Relaxed structures: P63/mmc Pt2Si3(0001) on P-62m Pd2Si(0001)

3 cells of Pt2Si3(0001) on 1 of Pd2Si(0001), with [01-10] along [11-20]; the film is strained by −4.3% and −4.3% in the plane and +3.7% along its normal. The learned potential PET-MAD placed the film on the substrate, for up to three pairs of terminations. DFT then relaxed up to 6 Å on each side of the interface, with the rest of the substrate held and the rest of the film rigid, and the same atoms of each slab alone.

The interface (24 Pd, 12 Pt and 30 Si atoms), relaxed in r2SCAN+rVV10:
66
Lattice="6.4656 0 0 -3.2328 5.5994 0 0 0 38.4" pbc="T T F"
Pd 0.886 1.543 6.808
Pd -2.342 4.059 6.807
Pd 1.451 5.595 6.809
Si 3.231 1.868 7.078
Si -0.002 3.733 7.104
Si 0 0 8.431
Pd 2.513 0.008 8.538
Pd 5.2 2.173 8.537
Pd 1.981 3.42 8.54
Pd 4.761 0 10.256
Pd 0.851 1.479 10.255
Si 3.231 1.868 10.328
Si 0.001 3.735 10.323
Pd -2.378 4.123 10.255
Si 0 0 11.995
Pd 2.544 0 11.995
Pd -1.272 2.203 11.995
Pd 1.961 3.396 11.995
Pd 4.753 0 13.741
Pd 0.856 1.483 13.741
Si 3.233 1.867 13.741
Si 0 3.733 13.741
Pd -2.377 4.116 13.741
Pd 2.543 0.041 15.475
Pd 5.156 2.182 15.475
Pd 2.001 3.374 15.474
Si 3.231 5.597 15.486
Pd 0.807 1.524 17.231
Si 3.231 1.865 17.16
Si 0 3.732 17.239
Pd -2.317 4.139 17.232
Pd 1.509 5.536 17.232
Si -3.233 5.598 18.901
Pd 2.546 0.232 19.027
Pd 4.992 2.092 19.023
Pd 2.165 3.274 19.026
Si 0.007 3.74 20.053
Si 3.248 1.876 20.768
Si 0.004 0.016 21.147
Pt -0.926 2.18 21.782
Pt 1.848 3.718 21.781
Pt -0.89 5.36 21.787
Si 4.395 0.121 22.997
Si 1.152 1.747 23.015
Si 4.175 3.751 23.014
Pt 2.079 0.036 24.52
Pt 5.352 1.75 24.513
Pt 2.235 3.694 24.517
Si -0.005 3.712 25.447
Si 3.237 1.834 25.548
Si 3.218 5.57 25.562
Si 2.168 0.01 26.965
Si -1.065 1.877 26.965
Si 2.168 3.743 26.965
Pt 0.012 0.011 27.977
Pt 3.245 1.877 27.977
Pt 0.012 3.744 27.977
Si 4.325 0.009 29.366
Si 1.092 1.875 29.366
Si -2.14 3.742 29.366
Pt 0.016 0.006 30.756
Pt 3.249 1.873 30.756
Pt 0.016 3.739 30.756
Si 2.17 0.007 31.634
Si -1.063 1.873 31.634
Si 2.169 3.74 31.634

The strained slab of P63/mmc Pt2Si3(0001) alone (12 Pt and 18 Si atoms), relaxed in r2SCAN+rVV10:
30
Lattice="6.4656 0 0 -3.2328 5.5994 0 0 0 25.6" pbc="T T F"
Si 0.262 3.775 6.933
Si 0.185 0.039 8.07
Si 3.437 1.849 8.078
Pt -0.688 2.228 8.539
Pt -0.707 5.286 8.576
Pt 2.052 3.74 8.722
Si 4.318 3.708 9.922
Si 1.08 1.865 10.181
Si 1.052 5.484 10.254
Pt 5.289 1.785 11.384
Pt -1.196 5.538 11.417
Pt 2.185 3.643 11.518
Si -0.041 3.671 12.4
Si 3.204 1.755 12.481
Si 3.173 5.584 12.476
Si 5.392 1.854 13.9
Si 2.159 3.72 13.9
Si -1.074 5.587 13.9
Pt 3.236 1.855 14.912
Pt 0.003 3.721 14.912
Pt 3.236 5.588 14.912
Si 1.083 1.853 16.301
Si 4.316 3.719 16.301
Si 1.083 5.585 16.301
Pt 3.24 1.85 17.691
Pt 0.007 3.716 17.691
Pt 3.24 5.583 17.691
Si 5.393 1.85 18.568
Si 2.16 3.717 18.568
Si -1.073 5.583 18.568

The interface (24 Pd, 12 Pt and 30 Si atoms), relaxed in r2SCAN+rVV10:
66
Lattice="6.4656 0 0 -3.2328 5.5994 0 0 0 38.4" pbc="T T F"
Pd 0.886 1.543 6.91
Pd -2.342 4.059 6.909
Pd 1.451 5.595 6.91
Si 3.231 1.868 7.18
Si -0.002 3.733 7.205
Si 0 0 8.533
Pd 2.513 0.008 8.64
Pd 5.2 2.173 8.639
Pd 1.981 3.42 8.641
Pd 4.761 0 10.358
Pd 0.851 1.479 10.357
Si 3.231 1.868 10.43
Si 0.001 3.735 10.424
Pd -2.378 4.123 10.357
Si 0 0 12.097
Pd 2.544 0 12.097
Pd -1.272 2.203 12.097
Pd 1.961 3.396 12.097
Pd 4.753 0 13.842
Pd 0.856 1.483 13.842
Si 3.233 1.867 13.842
Si 0 3.733 13.842
Pd -2.377 4.116 13.842
Si 0.001 0.002 15.574
Pd 5.184 2.203 15.556
Pd 1.959 3.392 15.551
Pd -0.684 5.596 15.556
Pd 0.866 1.502 17.278
Pd 4.095 4.101 17.276
Pd 1.505 5.595 17.277
Si 3.233 1.864 17.421
Si -0.003 3.732 17.426
Si 0 0.001 18.998
Pd 5.211 2.163 19.015
Pd 1.987 3.438 19.019
Pd -0.733 5.598 19.014
Pt 4.67 0.003 20.86
Pt 0.9 1.559 20.856
Pt -2.332 4.047 20.86
Si 2.473 0.004 21.636
Si -1.234 2.143 21.636
Si 1.998 3.46 21.64
Si 1.011 1.75 23.251
Si 4.245 3.81 23.253
Si 1.178 5.58 23.253
Pt 5.341 1.915 24.201
Pt 2.105 3.644 24.199
Pt -1.01 5.583 24.201
Si 3.229 5.594 25.448
Si 3.231 1.864 25.606
Si -0.003 3.731 25.606
Pt 2.153 0.003 26.938
Pt -1.079 1.87 26.938
Pt 2.154 3.736 26.938
Si 4.309 0.003 27.997
Si 1.076 1.869 27.997
Si -2.156 3.736 27.997
Si 2.16 0.002 29.387
Si -1.072 1.868 29.387
Si 2.16 3.735 29.387
Pt 4.315 0.003 30.498
Pt 1.082 1.869 30.498
Pt -2.151 3.735 30.498
Si 0.006 0 31.5
Si 3.239 1.867 31.5
Si 0.006 3.733 31.5

The strained slab of P63/mmc Pt2Si3(0001) alone (12 Pt and 18 Si atoms), relaxed in r2SCAN+rVV10:
30
Lattice="6.4656 0 0 -3.2328 5.5994 0 0 0 25.6" pbc="T T F"
Si -1.386 2.421 7.332
Pt 4.821 0.125 7.799
Pt 0.722 1.493 7.788
Pt -2.484 4.326 7.792
Si 2.572 0.102 8.348
Si 1.877 3.426 8.356
Si 4.312 3.723 10.04
Si 4.439 0.066 10.1
Si 0.911 1.774 10.092
Pt 2.218 0.008 10.963
Pt 2.112 3.653 10.955
Pt 5.328 1.93 11.157
Si 3.249 5.566 12.305
Si 0.014 3.76 12.447
Si 3.199 1.869 12.487
Pt 5.388 1.859 13.794
Pt 2.155 3.725 13.794
Pt -1.078 5.592 13.794
Si 1.078 1.858 14.853
Si 4.311 3.725 14.853
Si 1.078 5.591 14.853
Si -1.071 1.857 16.243
Si 2.162 3.723 16.243
Si -1.071 5.59 16.243
Pt 1.084 1.858 17.354
Pt -2.149 3.724 17.354
Pt 1.084 5.591 17.354
Si 3.241 1.856 18.356
Si 0.008 3.722 18.356
Si -3.225 5.589 18.356

The interface (24 Pd, 12 Pt and 30 Si atoms), relaxed in r2SCAN+rVV10:
66
Lattice="6.4656 0 0 -3.2328 5.5994 0 0 0 38.4" pbc="T T F"
Si 0 0.002 6.792
Pd 2.461 0 6.919
Pd 5.233 2.133 6.919
Pd 2.002 3.471 6.921
Si 3.232 1.868 8.376
Si 0 3.735 8.38
Pd 4.737 0.002 8.571
Pd 0.864 1.499 8.569
Pd -2.368 4.103 8.569
Si 0 0 10.284
Pd 2.554 0 10.299
Pd 5.186 2.211 10.299
Pd 1.955 3.389 10.299
Pd 4.753 0 12.008
Pd 0.856 1.483 12.008
Si 3.233 1.867 12.008
Si 0 3.733 12.008
Pd -2.377 4.116 12.008
Si 0 0 13.753
Pd 2.544 0 13.753
Pd -1.272 2.203 13.753
Pd 1.961 3.396 13.753
Si 3.232 1.867 15.407
Si 0.001 3.732 15.407
Pd 0.857 1.486 15.496
Pd -2.374 4.113 15.496
Pd 1.516 5.598 15.496
Pd 2.509 0.002 17.229
Pd 5.208 2.171 17.229
Pd 1.979 3.422 17.228
Si 3.231 5.597 17.256
Si 3.23 1.868 18.8
Si 0.002 3.732 18.79
Pd 4.68 0.001 19.026
Pd 0.887 1.54 19.026
Pd -2.338 4.055 19.027
Si 3.229 5.595 20.756
Pt 2.345 0.004 20.876
Pt -1.172 2.033 20.877
Pt 2.055 3.56 20.869
Si 3.234 1.868 21.948
Si -0.001 3.736 21.945
Si 5.429 1.774 23.296
Si 2.195 3.802 23.297
Si -1.178 5.588 23.296
Pt 3.228 1.857 24.333
Pt -0.006 3.724 24.332
Pt 3.228 5.591 24.391
Si 4.293 0.006 25.688
Si 1.088 1.887 25.684
Si -2.144 3.723 25.687
Pt 0.002 0.012 27.069
Pt 3.235 1.878 27.069
Pt 0.002 3.745 27.069
Si 2.158 0.012 28.128
Si -1.075 1.878 28.128
Si 2.158 3.745 28.128
Si 0.009 0.01 29.518
Si 3.242 1.877 29.518
Si 0.009 3.743 29.518
Pt 2.164 0.011 30.629
Pt -1.069 1.878 30.629
Pt 2.164 3.744 30.629
Si 4.321 0.009 31.631
Si 1.088 1.875 31.631
Si -2.145 3.742 31.631
